Relaxed structures: P63/mmc Re(10-10) on Pnma Co2Si(101)

5 cells of Re(10-10) on 2 of Co2Si(101), with [2-423] along [010]; the film is strained by +3.5% and −2.1% in the plane and −0.1% along its normal. The learned potential PET-MAD placed the film on the substrate, for up to three pairs of terminations. DFT then relaxed up to 6 Å on each side of the interface, with the rest of the substrate held and the rest of the film rigid, and the same atoms of each slab alone.

The interface (Co48Re50Si24), relaxed in r2SCAN+rVV10:
122
Lattice="-7.3186 0 0 -3.6593 -8.4718 0 0 0 35.84" pbc="T T F"
Co -10.063 -6.991 6.846
Co -6.404 -6.991 6.846
Si -8.233 -3.062 7.043
Si -4.574 -3.062 7.043
Co -8.232 -8.365 7.222
Co -4.573 -8.365 7.222
Co -6.404 -1.773 7.164
Co -2.745 -1.773 7.164
Co -6.404 -4.387 7.404
Co -2.745 -4.387 7.404
Si -8.233 -5.903 7.569
Si -4.574 -5.903 7.569
Si -10.062 -8.459 8.578
Si -6.403 -8.459 8.578
Co -4.574 -1.631 8.891
Co -0.915 -1.631 8.891
Co -6.404 -6.109 9.126
Co -2.744 -6.109 9.126
Co -8.234 -4.275 9.179
Co -4.575 -4.275 9.179
Si -6.404 -2.946 9.32
Si -2.744 -2.946 9.32
Co -8.233 -7.759 9.707
Co -4.574 -7.759 9.707
Co -6.404 -1.005 10.578
Co -2.745 -1.005 10.578
Si -8.233 -5.805 10.889
Si -4.574 -5.805 10.889
Co -6.404 -4.488 11.024
Co -2.745 -4.488 11.024
Co -8.234 -2.671 11.081
Co -4.575 -2.671 11.081
Co -10.062 -7.103 11.37
Co -6.403 -7.103 11.37
Si -4.574 -0.37 11.713
Si -0.915 -0.37 11.713
Si -6.407 -2.675 12.46
Si -2.731 -2.674 12.463
Co -8.228 -4.392 12.789
Co -4.565 -4.393 12.786
Co -8.228 -7.02 13.111
Co -4.578 -7.02 13.124
Co -6.408 -0.378 13.095
Co -2.74 -0.368 13.111
Si -6.398 -5.684 13.283
Si -2.735 -5.688 13.288
Co -4.565 -2.033 13.604
Co -0.909 -2.048 13.658
Co -6.383 -3.71 14.495
Co -2.709 -3.717 14.503
Si -4.585 -0.088 14.819
Si -0.939 -0.07 14.854
Co -10.1 -7.25 14.96
Co -6.445 -7.213 15.024
Co -8.191 -5.394 14.998
Co -4.542 -5.393 14.979
Co -6.404 -1.365 15.338
Co -2.748 -1.372 15.339
Si -4.541 -2.999 15.628
Si -8.18 -3.066 15.729
Si -2.679 -5.484 16.342
Si -6.325 -5.378 16.391
Co -8.379 -7.152 16.751
Co -4.624 -7.05 16.835
Si -6.468 -8.254 17.142
Co -2.603 -3.062 17.149
Co -0.983 -1.199 17.125
Co -6.35 -3.027 17.151
Co -4.54 -1.302 17.152
Si -6.476 -0.046 17.24
Co -4.372 -4.536 17.304
Co -8.148 -4.841 17.456
Re -3.258 -6.366 18.79
Re -5.879 -4.845 19.009
Re -7.99 -2.967 18.961
Re -2.746 -1.42 18.982
Re -8.463 -8.12 19.069
Re -5.341 -2.218 19.592
Re -5.969 -7.298 19.655
Re -3.176 -3.916 19.668
Re -7.464 -0.459 19.673
Re -8.269 -5.608 19.801
Re -4.527 -5.579 21.228
Re -9.731 -7.298 21.288
Re -6.736 -3.856 21.299
Re -1.624 -2.186 21.305
Re -3.847 -0.512 21.331
Re -4.954 -8.13 22.035
Re -7.105 -6.439 22.049
Re -4.222 -3.052 22.014
Re -6.403 -1.352 22.012
Re -9.321 -4.718 22.054
Re -8.593 -8.116 23.641
Re -3.476 -6.428 23.633
Re -5.664 -4.742 23.63
Re -7.856 -3.044 23.649
Re -2.738 -1.354 23.644
Re -6.034 -7.277 24.427
Re -8.23 -5.582 24.427
Re -3.107 -3.888 24.427
Re -5.302 -2.194 24.427
Re -7.498 -0.499 24.427
Re -9.695 -7.277 26.015
Re -4.572 -5.583 26.015
Re -6.767 -3.888 26.015
Re -1.644 -2.194 26.015
Re -3.84 -0.499 26.015
Re -4.936 -8.124 26.832
Re -7.132 -6.429 26.832
Re -9.327 -4.735 26.832
Re -4.204 -3.041 26.832
Re -6.4 -1.346 26.832
Re -8.598 -8.118 28.403
Re -3.475 -6.423 28.403
Re -5.671 -4.729 28.403
Re -7.866 -3.034 28.403
Re -2.743 -1.34 28.403
Re -6.032 -7.276 29.038
Re -8.227 -5.582 29.038
Re -3.104 -3.887 29.038
Re -5.3 -2.193 29.038
Re -7.495 -0.499 29.038

The strained slab of P63/mmc Re(10-10) alone (Re50), relaxed in r2SCAN+rVV10:
50
Lattice="-7.3186 0 0 -3.6593 -8.4718 0 0 0 23.04" pbc="T T F"
Re -8.556 -8.184 6.523
Re -3.433 -6.489 6.523
Re -5.629 -4.795 6.523
Re -7.824 -3.101 6.523
Re -2.701 -1.406 6.523
Re -5.995 -7.336 7.162
Re -8.191 -5.642 7.162
Re -3.068 -3.947 7.162
Re -5.263 -2.253 7.162
Re -7.459 -0.558 7.162
Re -9.655 -7.336 8.757
Re -4.532 -5.642 8.757
Re -6.727 -3.948 8.757
Re -1.604 -2.253 8.757
Re -3.8 -0.559 8.757
Re -4.897 -8.183 9.517
Re -7.093 -6.489 9.517
Re -9.288 -4.794 9.517
Re -4.165 -3.1 9.517
Re -6.361 -1.406 9.517
Re -8.557 -8.184 11.131
Re -3.434 -6.489 11.131
Re -5.63 -4.795 11.131
Re -7.825 -3.101 11.131
Re -2.702 -1.406 11.131
Re -5.994 -7.336 11.913
Re -8.19 -5.642 11.913
Re -3.067 -3.947 11.913
Re -5.262 -2.253 11.913
Re -7.458 -0.559 11.913
Re -9.655 -7.337 13.501
Re -4.532 -5.642 13.501
Re -6.727 -3.948 13.501
Re -1.604 -2.253 13.501
Re -3.8 -0.559 13.501
Re -4.896 -8.184 14.318
Re -7.091 -6.489 14.318
Re -9.287 -4.795 14.318
Re -4.164 -3.1 14.318
Re -6.36 -1.406 14.318
Re -8.558 -8.177 15.889
Re -3.435 -6.483 15.889
Re -5.631 -4.788 15.889
Re -7.826 -3.094 15.889
Re -2.703 -1.4 15.889
Re -5.992 -7.336 16.524
Re -8.187 -5.641 16.524
Re -3.064 -3.947 16.524
Re -5.26 -2.253 16.524
Re -7.455 -0.558 16.524

The interface (Co48Re50Si24), relaxed in r2SCAN+rVV10:
122
Lattice="-7.3186 0 0 -3.6593 -8.4718 0 0 0 35.84" pbc="T T F"
Si -6.404 -5.659 6.743
Si -2.745 -5.659 6.743
Co -8.233 -7.325 7.032
Co -4.574 -7.325 7.032
Co -4.574 -1.54 7.337
Co -0.915 -1.54 7.337
Co -6.399 -3.372 7.352
Co -2.74 -3.372 7.352
Si -6.403 -0.246 7.356
Si -2.744 -0.246 7.356
Co -8.234 -5.068 7.842
Co -4.575 -5.068 7.842
Co -10.062 -6.789 8.698
Co -6.403 -6.789 8.698
Si -8.232 -3.08 8.969
Si -4.572 -3.08 8.969
Co -6.404 -1.735 9.145
Co -2.745 -1.735 9.145
Co -8.232 -8.431 9.159
Co -4.573 -8.431 9.159
Co -6.402 -4.376 9.469
Co -2.743 -4.376 9.469
Si -8.232 -6.122 9.85
Si -4.573 -6.122 9.85
Si -10.062 -8.399 10.566
Si -6.403 -8.399 10.566
Co -4.574 -1.666 10.886
Co -0.914 -1.666 10.886
Co -6.404 -6.106 11.204
Co -2.745 -6.106 11.204
Co -8.232 -4.28 11.218
Co -4.573 -4.28 11.218
Si -6.403 -2.961 11.377
Si -2.744 -2.961 11.377
Co -8.233 -7.791 11.726
Co -4.574 -7.791 11.726
Co -6.405 -0.988 12.59
Co -2.743 -0.99 12.591
Si -8.242 -5.824 12.931
Si -4.58 -5.823 12.918
Co -6.412 -4.489 13.076
Co -2.746 -4.487 13.096
Co -8.224 -2.662 13.084
Co -4.572 -2.667 13.088
Co -10.077 -7.102 13.466
Co -6.414 -7.105 13.452
Si -4.579 -0.342 13.772
Si -0.913 -0.342 13.779
Si -6.396 -2.632 14.433
Si -2.73 -2.6 14.415
Co -8.229 -4.41 14.807
Co -4.594 -4.436 14.797
Co -8.241 -7.062 15.244
Co -4.618 -7.035 15.248
Co -6.411 -0.335 15.201
Co -2.738 -0.338 15.179
Si -2.761 -5.787 15.432
Si -6.458 -5.71 15.364
Co -4.558 -1.987 15.584
Co -0.894 -2.002 15.599
Co -2.751 -3.767 16.312
Co -6.353 -3.693 16.409
Si -4.577 -0.139 17.018
Si -0.91 -0.046 17.033
Co -6.471 -7.208 17.145
Co -8.298 -5.397 17.145
Co -4.769 -5.364 17.072
Co -10.101 -7.237 17.188
Co -6.36 -1.469 17.344
Co -2.626 -1.516 17.294
Si -8.253 -3.263 17.49
Si -4.358 -2.977 17.528
Re -3.398 -5.17 18.923
Re -8.573 -6.89 19.062
Re -5.959 -3.557 19.078
Re -7.973 -1.649 19.196
Re -2.8 -0.076 19.193
Re -6.036 -6.04 19.72
Re -3.842 -7.634 19.793
Re -8.309 -4.381 19.825
Re -3.178 -2.627 19.796
Re -5.366 -0.952 19.809
Re -4.607 -4.328 21.297
Re -7.582 -7.716 21.447
Re -9.756 -6.021 21.394
Re -6.817 -2.626 21.419
Re -1.702 -0.909 21.483
Re -5 -6.835 22.145
Re -7.17 -5.18 22.132
Re -6.454 -0.079 22.128
Re -2.067 -3.474 22.157
Re -4.258 -1.798 22.157
Re -3.532 -5.165 23.744
Re -5.721 -3.484 23.74
Re -8.663 -6.855 23.759
Re -7.919 -1.784 23.769
Re -2.81 -0.085 23.764
Re -3.895 -7.709 24.541
Re -6.09 -6.015 24.541
Re -8.286 -4.321 24.541
Re -3.163 -2.626 24.541
Re -5.358 -0.932 24.541
Re -7.555 -7.71 26.13
Re -9.751 -6.015 26.13
Re -4.628 -4.321 26.13
Re -6.823 -2.627 26.13
Re -1.7 -0.932 26.13
Re -4.992 -6.862 26.947
Re -7.188 -5.168 26.947
Re -2.065 -3.474 26.947
Re -4.26 -1.779 26.947
Re -6.456 -0.085 26.947
Re -8.654 -6.856 28.518
Re -3.531 -5.162 28.518
Re -5.727 -3.467 28.518
Re -7.922 -1.773 28.518
Re -2.799 -0.079 28.518
Re -3.892 -7.709 29.153
Re -6.088 -6.014 29.153
Re -8.283 -4.32 29.153
Re -3.16 -2.626 29.153
Re -5.356 -0.931 29.153

The interface (Co48Re50Si24), relaxed in r2SCAN+rVV10:
122
Lattice="-7.3186 0 0 -3.6593 -8.4718 0 0 0 35.84" pbc="T T F"
Co -8.232 -5.187 6.522
Co -4.573 -5.187 6.522
Co -10.062 -6.788 7.282
Co -6.402 -6.788 7.282
Si -8.233 -3.132 7.517
Si -4.574 -3.132 7.517
Co -8.232 -8.407 7.68
Co -4.573 -8.407 7.68
Co -6.404 -1.81 7.707
Co -2.744 -1.81 7.707
Co -6.404 -4.439 7.947
Co -2.744 -4.439 7.947
Si -8.232 -6.192 8.437
Si -4.573 -6.192 8.437
Si -10.062 -8.413 9.021
Si -6.402 -8.413 9.021
Co -4.574 -1.654 9.381
Co -0.914 -1.654 9.381
Co -6.404 -6.093 9.745
Co -2.745 -6.093 9.745
Co -8.233 -4.274 9.729
Co -4.574 -4.274 9.729
Si -6.403 -2.955 9.856
Si -2.744 -2.955 9.856
Co -8.233 -7.794 10.24
Co -4.574 -7.794 10.24
Co -6.404 -0.986 11.07
Co -2.745 -0.986 11.07
Si -8.233 -5.819 11.448
Si -4.574 -5.819 11.448
Co -6.404 -4.485 11.588
Co -2.745 -4.485 11.588
Co -8.234 -2.659 11.61
Co -4.575 -2.659 11.61
Co -10.063 -7.123 11.922
Co -6.404 -7.123 11.922
Si -4.574 -0.37 12.256
Si -0.915 -0.37 12.256
Si -6.409 -2.667 12.999
Si -2.725 -2.66 12.988
Co -8.228 -4.396 13.323
Co -4.571 -4.396 13.343
Co -6.408 -0.365 13.643
Co -2.737 -0.365 13.644
Co -8.237 -7.03 13.66
Co -4.585 -7.029 13.676
Si -6.409 -5.696 13.825
Si -2.749 -5.706 13.825
Co -4.558 -2.021 14.122
Co -0.904 -2.048 14.199
Co -6.398 -3.753 15.027
Co -2.683 -3.752 14.999
Si -4.586 -0.068 15.376
Si -0.922 -0.066 15.391
Co -8.248 -5.394 15.541
Co -10.087 -7.208 15.555
Co -6.447 -7.2 15.571
Co -4.569 -5.408 15.58
Co -6.375 -1.409 15.812
Co -2.751 -1.39 15.813
Si -4.495 -3.135 16.089
Si -8.172 -3.151 16.282
Si -6.514 -5.399 17.042
Si -2.743 -5.383 17.072
Co -8.344 -7 17.357
Co -4.626 -7.026 17.377
Co -2.694 -3.176 17.547
Co -6.203 -3.135 17.546
Co -4.516 -1.351 17.547
Co -0.953 -1.249 17.537
Si -6.45 -8.302 17.616
Si -6.422 -0.071 17.634
Re -5.342 -4.998 19.195
Re -7.807 -3.277 19.208
Re -3.107 -6.62 19.261
Re -2.557 -1.623 19.387
Re -8.287 -8.314 19.476
Re -5.067 -2.462 19.904
Re -5.677 -7.494 20.005
Re -7.903 -5.807 20.005
Re -7.253 -0.795 20.033
Re -2.882 -4.184 20.051
Re -6.492 -4.136 21.516
Re -9.47 -7.546 21.645
Re -4.323 -5.841 21.618
Re -1.355 -2.458 21.634
Re -3.559 -0.741 21.689
Re -3.947 -3.293 22.348
Re -4.673 -8.384 22.367
Re -6.862 -6.66 22.35
Re -9.04 -4.994 22.354
Re -6.118 -1.625 22.357
Re -8.341 -8.382 23.977
Re -3.218 -6.682 23.971
Re -5.414 -4.994 23.952
Re -7.593 -3.305 23.958
Re -2.474 -1.619 23.982
Re -5.767 -7.533 24.753
Re -7.962 -5.839 24.753
Re -2.839 -4.144 24.753
Re -5.035 -2.45 24.753
Re -7.23 -0.756 24.753
Re -9.427 -7.534 26.342
Re -4.304 -5.839 26.342
Re -6.5 -4.145 26.342
Re -1.377 -2.45 26.342
Re -3.572 -0.756 26.342
Re -4.668 -8.38 27.159
Re -6.864 -6.686 27.159
Re -9.06 -4.992 27.159
Re -3.937 -3.297 27.159
Re -6.132 -1.603 27.159
Re -8.331 -8.374 28.73
Re -3.208 -6.68 28.73
Re -5.403 -4.986 28.73
Re -7.599 -3.291 28.73
Re -2.476 -1.597 28.73
Re -5.764 -7.533 29.365
Re -7.96 -5.838 29.365
Re -2.837 -4.144 29.365
Re -5.032 -2.45 29.365
Re -7.228 -0.755 29.365
